Relaxed structures from a DFT study of Sn(OMe)4 adsorbed on hydroxylated α-Al2O3(0001), with 15.3 bridging OH per nm²

They can include metastable forms and reference structures, such as a clean host or a free molecule. Learned potentials proposed many of the starting structures, and made any amorphous part.

The free adsorbate (C4H12O4Sn), relaxed in r2SCAN+rVV10:
21
C4H12O4Sn
Sn 0 0 0.001
C 2.702 0.134 -1.118
O 1.893 -0.469 -0.111
H 2.42 -0.203 -2.121
H 3.733 -0.172 -0.93
H 2.651 1.226 -1.088
C -1.362 2.526 -0.582
O -0.1 1.929 -0.295
H -2.033 2.491 0.282
H -1.859 2.048 -1.431
H -1.176 3.572 -0.831
C -1.562 -2.176 -1.181
O -1.18 -0.811 -1.328
H -2.004 -2.376 -0.2
H -2.308 -2.387 -1.949
H -0.714 -2.853 -1.328
C 0.222 -0.484 2.881
O -0.615 -0.648 1.738
H 0.322 0.57 3.162
H 1.22 -0.901 2.722
H -0.251 -1.017 3.707

A slab (Al49C4H33O88Sn), relaxed in r2SCAN+rVV10 with the first 35 atoms held:
175
Lattice="12.5758 0 0 -6.2879 10.891 0 0 0 28" pbc="T T F"
Al 0.001 0 5
Al 8.085 1.556 5
Al 3.594 3.112 5
Al -0.897 4.668 5
Al 7.187 6.224 5
Al 2.696 7.78 5
Al -1.796 9.335 5
O 11.002 0.59 5.137
O 1.299 1.069 5.137
O 3.871 1.453 5.137
O 6.511 2.146 5.137
O 9.383 2.625 5.137
O -0.621 3.009 5.137
O 2.019 3.702 5.137
O 4.892 4.181 5.137
O 7.464 4.565 5.137
O -2.472 5.258 5.137
O 0.401 5.737 5.137
O 2.972 6.121 5.137
O 5.612 6.814 5.137
O -4.091 7.293 5.137
O -1.519 7.677 5.137
O 1.121 8.369 5.137
O 3.994 8.848 5.137
O 6.565 9.233 5.137
O -3.37 9.925 5.137
O -0.498 10.404 5.137
O 2.074 10.789 5.137
Al 5.391 1.038 6.002
Al 0.899 2.594 6.002
Al 8.984 4.149 6.002
Al 4.492 5.705 6.002
Al 0.001 7.261 6.002
Al -4.49 8.817 6.002
Al 3.594 10.373 6.002
Al 2.696 0.52 6.283
Al 10.781 2.075 6.28
Al 6.288 3.629 6.283
Al 1.797 5.186 6.282
Al -2.691 6.742 6.28
Al 5.389 8.299 6.279
Al 0.898 9.855 6.28
O 4.275 0.066 7.282
O 6.787 0.56 7.278
O 9.595 0.934 7.277
O -0.213 1.62 7.278
O 2.299 2.113 7.281
O 5.106 2.491 7.281
O 7.869 3.178 7.28
O 10.383 3.669 7.276
O 0.618 4.043 7.278
O 3.38 4.733 7.284
O 5.89 5.233 7.286
O 8.702 5.602 7.278
O -1.113 6.287 7.279
O 1.4 6.781 7.276
O 4.212 7.156 7.285
O 6.969 7.843 7.278
O -3.094 8.337 7.28
O -0.285 8.711 7.278
O 2.474 9.402 7.272
O 4.993 9.894 7.276
O -4.777 10.265 7.281
Al 7.195 6.226 8.138
Al 2.688 7.78 8.145
Al -0.001 0.001 8.153
Al 8.081 1.556 8.153
Al 3.596 3.11 8.158
Al -0.893 4.662 8.151
Al -1.794 9.334 8.156
Al 5.386 1.036 8.617
Al 0.902 2.587 8.616
Al 8.987 4.144 8.611
Al 4.492 5.707 8.618
Al -0.006 7.258 8.613
Al -4.488 8.821 8.606
Al 3.584 10.387 8.601
O 7.453 4.781 9.448
O 3.781 8.746 9.432
O 8.358 0.121 9.462
O 11.191 0.477 9.453
O 1.115 0.951 9.469
O 3.872 1.677 9.473
O 6.693 2.034 9.471
O 9.2 2.516 9.464
O -0.616 3.227 9.462
O 2.207 3.586 9.471
O 4.711 4.081 9.476
O -2.28 5.14 9.457
O 0.221 5.628 9.464
O 2.975 6.344 9.466
O 5.808 6.723 9.504
O 8.289 7.19 9.472
O -1.524 7.895 9.462
O 1.3 8.251 9.467
O 6.563 9.428 9.469
O -3.185 9.813 9.468
O -0.684 10.295 9.466
Al 5.323 8.324 10.332
Al 2.7 0.512 10.41
Al 10.788 2.067 10.387
Al 6.289 3.623 10.407
Al 1.8 5.182 10.39
Al -2.681 6.728 10.395
Al 0.898 9.85 10.388
Al 12.563 0.011 10.732
Al 8.067 1.577 10.724
Al 3.573 3.127 10.734
Al -0.914 4.682 10.723
Al 7.204 6.192 10.69
Al 2.669 7.791 10.721
Al -1.816 9.344 10.731
O 8.73 5.741 11.535
H 7.693 8.384 11.549
O 5.144 9.757 11.532
O 6.937 0.443 11.605
O 9.606 1.091 11.569
O -0.425 1.529 11.628
O 2.443 1.997 11.611
O 5.115 2.669 11.584
O 7.664 3.097 11.623
O -2.037 3.546 11.605
O 0.628 4.21 11.57
O 3.178 4.658 11.628
O 6.057 5.139 11.615
H 3.932 5.272 11.634
O -1.313 6.203 11.62
O 1.56 6.664 11.62
O 4.234 7.36 11.571
O -2.961 8.222 11.58
O -0.271 8.871 11.563
O 2.278 9.322 11.618
H 3.021 9.95 11.618
O -4.763 10.424 11.563
O -2.209 10.87 11.631
H 4.835 0.588 11.657
H 0.333 2.137 11.663
H 8.402 3.729 11.666
H -0.571 6.828 11.657
O 6.94 7.77 11.761
H 7.315 0.162 12.442
H -1.653 3.272 12.441
H 1.964 6.38 12.443
H 9.77 1.37 12.47
H 2.782 1.701 12.458
H 5.288 2.926 12.49
H 0.785 4.475 12.475
H 6.381 4.929 12.5
H 8.883 6.033 12.452
H 4.315 7.721 12.47
H -2.772 7.918 12.479
H -0.112 9.089 12.481
H 5.187 9.518 12.473
H -4.692 10.523 12.518
H 4.407 5.659 13.834
Sn 6.991 7.73 13.845
O -3.695 6.99 13.912
O 5.11 8.497 13.894
H -2.946 9.866 13.943
O -4.958 9.537 14.407
O 6.382 5.94 14.465
C 5.023 5.638 14.739
H -2.211 5.809 14.652
H 3.605 9.61 14.708
C -3.621 9.809 14.805
C -3.214 6.137 14.939
C 4.602 9.251 14.982
H 8.72 5.262 15.069
H 4.993 4.625 15.154
H 5.244 10.106 15.207
H -3.623 10.78 15.309
H 4.582 6.317 15.473
H -3.228 9.064 15.502
H -3.144 6.662 15.9
H 4.506 8.639 15.887

A slab (Al49C4H33O88Sn), relaxed in r2SCAN+rVV10 with the first 35 atoms held:
175
Lattice="12.5758 0 0 -6.2879 10.891 0 0 0 28" pbc="T T F"
Al 0.001 0 5
Al 8.085 1.556 5
Al 3.594 3.112 5
Al -0.897 4.668 5
Al 7.187 6.224 5
Al 2.696 7.78 5
Al -1.796 9.335 5
O 11.002 0.59 5.137
O 1.299 1.069 5.137
O 3.871 1.453 5.137
O 6.511 2.146 5.137
O 9.383 2.625 5.137
O -0.621 3.009 5.137
O 2.019 3.702 5.137
O 4.892 4.181 5.137
O 7.464 4.565 5.137
O -2.472 5.258 5.137
O 0.401 5.737 5.137
O 2.972 6.121 5.137
O 5.612 6.814 5.137
O -4.091 7.293 5.137
O -1.519 7.677 5.137
O 1.121 8.369 5.137
O 3.994 8.848 5.137
O 6.565 9.233 5.137
O -3.37 9.925 5.137
O -0.498 10.404 5.137
O 2.074 10.789 5.137
Al 5.391 1.038 6.002
Al 0.899 2.594 6.002
Al 8.984 4.149 6.002
Al 4.492 5.705 6.002
Al 0.001 7.261 6.002
Al -4.49 8.817 6.002
Al 3.594 10.373 6.002
Al 2.696 0.519 6.283
Al 10.781 2.075 6.28
Al 6.289 3.63 6.282
Al 1.797 5.186 6.282
Al -2.692 6.742 6.28
Al 5.39 8.3 6.279
Al 0.897 9.854 6.279
O 4.277 0.067 7.279
O 6.788 0.56 7.277
O 9.596 0.934 7.278
O -0.213 1.621 7.28
O 2.299 2.113 7.282
O 5.107 2.492 7.28
O 7.869 3.178 7.28
O 10.383 3.669 7.276
O 0.618 4.043 7.278
O 3.38 4.732 7.283
O 5.89 5.233 7.286
O 8.702 5.601 7.279
O -1.113 6.286 7.279
O 1.399 6.781 7.275
O 4.212 7.156 7.284
O 6.968 7.843 7.28
O -3.095 8.336 7.279
O -0.285 8.711 7.277
O 2.474 9.403 7.272
O 4.993 9.894 7.278
O -4.779 10.265 7.282
Al 7.195 6.225 8.139
Al 2.687 7.78 8.143
Al -0.001 0.002 8.157
Al 8.082 1.556 8.152
Al 3.597 3.11 8.157
Al -0.893 4.663 8.152
Al -1.795 9.334 8.155
Al 5.387 1.036 8.614
Al 0.901 2.587 8.616
Al 8.988 4.144 8.611
Al 4.491 5.707 8.617
Al -0.008 7.258 8.613
Al -4.487 8.82 8.608
Al 3.585 10.387 8.601
O 3.781 8.746 9.43
O 8.36 0.12 9.464
O 11.193 0.477 9.458
O 1.115 0.951 9.472
O 3.874 1.68 9.469
O 6.694 2.033 9.469
O 9.201 2.516 9.465
O -0.616 3.227 9.464
O 2.208 3.587 9.471
O 4.711 4.083 9.477
O 7.454 4.779 9.451
O -2.282 5.14 9.459
O 0.22 5.628 9.463
O 2.971 6.343 9.462
O 5.809 6.719 9.505
O 8.285 7.187 9.473
O -1.525 7.895 9.461
O 1.299 8.251 9.466
O 6.563 9.429 9.475
O -3.181 9.818 9.454
O -0.682 10.296 9.464
Al 5.324 8.321 10.33
Al 2.706 0.514 10.399
Al 10.79 2.066 10.388
Al 6.288 3.62 10.402
Al 1.799 5.182 10.389
Al -2.682 6.73 10.403
Al 0.894 9.848 10.389
Al -0.003 0.011 10.742
Al 8.067 1.574 10.722
Al 3.572 3.13 10.734
Al -0.915 4.685 10.723
Al 7.203 6.188 10.694
Al 2.668 7.792 10.717
Al -1.819 9.345 10.728
O 8.727 5.743 11.545
H 7.708 8.357 11.548
O 5.149 9.756 11.532
O 6.936 0.443 11.604
O 9.605 1.092 11.577
O -0.423 1.528 11.636
O 2.444 1.999 11.607
O 5.116 2.669 11.58
O 7.665 3.095 11.623
O -2.037 3.545 11.604
O 0.627 4.211 11.57
O 3.177 4.659 11.63
O 6.063 5.135 11.631
H 3.93 5.273 11.643
O -1.315 6.203 11.621
O 1.56 6.664 11.619
O 4.234 7.352 11.554
O -2.978 8.229 11.555
O -0.276 8.871 11.563
O 2.277 9.32 11.617
H 3.009 9.96 11.614
O -4.746 10.428 11.555
O -2.21 10.871 11.625
H 4.836 0.587 11.656
H 0.336 2.135 11.67
H 8.407 3.724 11.661
H -0.579 6.835 11.663
O 6.93 7.772 11.76
H 7.309 0.162 12.443
H -1.651 3.279 12.442
H 1.97 6.373 12.438
H 9.748 1.404 12.47
H 2.786 1.692 12.45
H 5.286 2.923 12.487
H 0.782 4.484 12.474
H 6.437 4.881 12.483
H 8.889 6.01 12.468
H 4.328 7.705 12.457
H -2.879 7.97 12.485
H -0.132 9.097 12.481
H 5.086 9.552 12.477
H -4.543 10.432 12.495
Sn 6.926 7.763 13.843
H 4.433 5.823 13.925
O -3.741 7.101 13.867
O 5.002 8.457 13.864
H 12.401 0.015 14.057
O -4.927 9.522 14.441
O 6.426 5.982 14.569
H 5.115 4.444 14.799
C 5.094 5.538 14.75
C -5.727 10.628 14.821
H -2.106 6.459 14.901
H 1.231 0.591 14.965
H 3.321 8.056 14.989
C 4.236 8.654 15.037
C -3.121 6.811 15.107
H 3.957 9.709 15.128
H 8.916 6.027 15.649
H 4.666 5.905 15.69
H -3.058 7.705 15.738
H 6.322 10.453 15.765
H 4.777 8.369 15.947

A slab (Al49C4H33O88Sn), relaxed in r2SCAN+rVV10 with the first 35 atoms held:
175
Lattice="12.5758 0 0 -6.2879 10.891 0 0 0 28" pbc="T T F"
Al 0.001 0 5
Al 8.085 1.556 5
Al 3.594 3.112 5
Al -0.897 4.668 5
Al 7.187 6.224 5
Al 2.696 7.78 5
Al -1.796 9.335 5
O 11.002 0.59 5.137
O 1.299 1.069 5.137
O 3.871 1.453 5.137
O 6.511 2.146 5.137
O 9.383 2.625 5.137
O -0.621 3.009 5.137
O 2.019 3.702 5.137
O 4.892 4.181 5.137
O 7.464 4.565 5.137
O -2.472 5.258 5.137
O 0.401 5.737 5.137
O 2.972 6.121 5.137
O 5.612 6.814 5.137
O -4.091 7.293 5.137
O -1.519 7.677 5.137
O 1.121 8.369 5.137
O 3.994 8.848 5.137
O 6.565 9.233 5.137
O -3.37 9.925 5.137
O -0.498 10.404 5.137
O 2.074 10.789 5.137
Al 5.391 1.038 6.002
Al 0.899 2.594 6.002
Al 8.984 4.149 6.002
Al 4.492 5.705 6.002
Al 0.001 7.261 6.002
Al -4.49 8.817 6.002
Al 3.594 10.373 6.002
Al 2.696 0.518 6.282
Al 10.782 2.075 6.28
Al 6.288 3.632 6.279
Al 1.796 5.187 6.28
Al -2.694 6.743 6.284
Al 5.391 8.299 6.281
Al 0.898 9.853 6.282
O 4.278 0.065 7.282
O 6.789 0.564 7.285
O 9.599 0.933 7.28
O -0.215 1.619 7.279
O 2.297 2.114 7.275
O 5.11 2.489 7.282
O 7.869 3.178 7.278
O 10.38 3.668 7.279
O 0.614 4.044 7.277
O 3.372 4.735 7.272
O 5.892 5.227 7.278
O 8.695 5.598 7.283
O -1.113 6.29 7.279
O 1.399 6.784 7.279
O 4.206 7.157 7.279
O 6.972 7.844 7.281
O -3.091 8.336 7.282
O -0.282 8.713 7.28
O 2.479 9.402 7.282
O 4.993 9.892 7.277
O -4.772 10.266 7.279
Al 8.09 1.559 8.139
Al 3.587 3.111 8.143
Al -0.896 4.668 8.153
Al 7.185 6.226 8.158
Al 2.691 7.78 8.154
Al -1.792 9.334 8.158
Al -6.282 10.886 8.152
Al 5.391 1.037 8.618
Al 0.893 2.591 8.612
Al 8.988 4.153 8.607
Al 4.483 5.72 8.601
Al -0.002 7.261 8.616
Al -4.488 8.811 8.617
Al 3.596 10.367 8.612
O 4.679 4.08 9.43
O 8.354 0.111 9.46
O 11.192 0.472 9.461
O 1.117 0.961 9.464
O 3.87 1.676 9.459
O 6.714 2.058 9.485
O 9.187 2.516 9.473
O -0.623 3.229 9.459
O 2.198 3.584 9.468
O 7.46 4.761 9.477
O -2.281 5.152 9.453
O 0.217 5.629 9.465
O 2.97 6.344 9.465
O 5.803 6.698 9.462
O 8.3 7.174 9.473
O -1.516 7.902 9.471
O 1.304 8.257 9.473
O 3.812 8.74 9.467
O 6.57 9.45 9.466
O -3.184 9.81 9.471
O -0.68 10.3 9.472
Al 6.222 3.649 10.323
Al 2.698 0.515 10.388
Al 10.796 2.065 10.391
Al 1.794 5.18 10.389
Al -2.684 6.738 10.402
Al 5.4 8.289 10.388
Al 0.895 9.844 10.418
Al 12.559 0.018 10.725
Al 8.103 1.519 10.694
Al 3.57 3.124 10.72
Al -0.918 4.681 10.725
Al 7.183 6.231 10.744
Al 2.677 7.798 10.723
Al -1.818 9.354 10.735
O 5.14 2.679 11.536
O 10.493 3.564 11.54
H 8.617 3.685 11.535
O 6.056 5.079 11.545
O 6.931 0.478 11.579
H 4.826 0.612 11.63
O 9.63 1.078 11.555
O -0.42 1.539 11.62
O 2.463 1.997 11.623
O 0.621 4.202 11.565
O 3.176 4.653 11.62
H 3.905 5.295 11.615
O 8.729 5.764 11.554
O -1.312 6.202 11.629
O 1.548 6.664 11.607
O 4.217 7.313 11.577
O 6.763 7.751 11.637
O -2.948 8.224 11.607
O -0.277 8.89 11.587
O 2.273 9.314 11.629
O 5.152 9.768 11.611
O -4.764 10.436 11.572
O -2.214 10.885 11.626
H 0.317 2.17 11.663
H -0.556 6.812 11.66
H 7.526 8.355 11.668
H 3.007 9.951 11.665
O 7.841 3.099 11.754
H 2.881 1.701 12.436
H 1.926 6.383 12.443
H 5.554 9.494 12.439
H 7.047 0.397 12.534
H 9.852 1.317 12.466
H 5.287 2.986 12.451
H 10.566 3.296 12.47
H 0.765 4.439 12.48
H 5.96 4.893 12.487
H 8.912 5.753 12.5
H 4.36 7.622 12.472
H -2.613 7.92 12.453
H -0.1 9.141 12.493
H -4.604 10.711 12.475
Sn 7.855 3.073 13.829
O 9.798 2.506 13.928
O 5.911 3.651 13.905
H 7.083 6.407 13.933
H 2.509 10.728 14.092
O 7.263 1.238 14.357
O 8.462 4.894 14.373
H 3.99 3.547 14.583
H -0.896 2.508 14.706
C 7.582 5.93 14.785
C 8.155 0.259 14.873
C 4.995 3.272 14.919
C 10.679 2.856 14.982
H 5.03 2.196 15.108
H -1.872 3.937 15.14
H 8.186 6.687 15.296
H 1.257 10.344 15.292
H 6.814 5.58 15.48
H 8.795 0.65 15.669
H 10.401 2.372 15.926
H 5.196 3.8 15.859

The free adsorbate (C4H12O4Sn), relaxed in r2SCAN+rVV10:
21
C4H12O4Sn
Sn 0 0 -0.021
C 1.424 1.926 1.662
O 0.182 1.642 1.022
H 2.263 1.904 0.961
H 1.629 1.224 2.477
H 1.349 2.929 2.084
C -1.967 1.459 -1.627
O -1.649 0.196 -1.049
H -1.281 1.717 -2.441
H -1.954 2.265 -0.888
H -2.975 1.381 -2.04
C 1.969 -1.429 -1.653
O 1.652 -0.178 -1.049
H 1.283 -1.669 -2.473
H 2.977 -1.345 -2.062
H 1.953 -2.251 -0.931
C -1.425 -1.955 1.626
O -0.183 -1.66 0.993
H -2.264 -1.921 0.925
H -1.632 -1.268 2.454
H -1.351 -2.966 2.03
